Relaxed crystal structures

Zr8O3N (C2/m), relaxed in r2SCAN:
{"group": "C2/m", "cell": {"a": 10.375, "b": 6.577, "c": 7.695, "beta": 132.32}, "sites": [["Zr", "4i", 0.2101, 0, 0.672], ["Zr", "4i", 0.2961, 0, 0.3331], ["Zr", "8j", 0.043, 0.2539, 0.8349], ["O", "2a", 0, 0, 0], ["O", "4f", 0.25, 0.25, 0.5], ["N", "2b", 0, 0.5, 0]]}

ZrIrAl (P-62m), relaxed in r2SCAN:
{"group": "P-62m", "cell": {"a": 7.03, "c": 3.647}, "sites": [["Zr", "3f", 0.4085, 0, 0], ["Ir", "1a", 0, 0, 0], ["Ir", "2d", "1/3", "2/3", 0.5], ["Al", "3g", 0.7476, 0, 0.5]]}
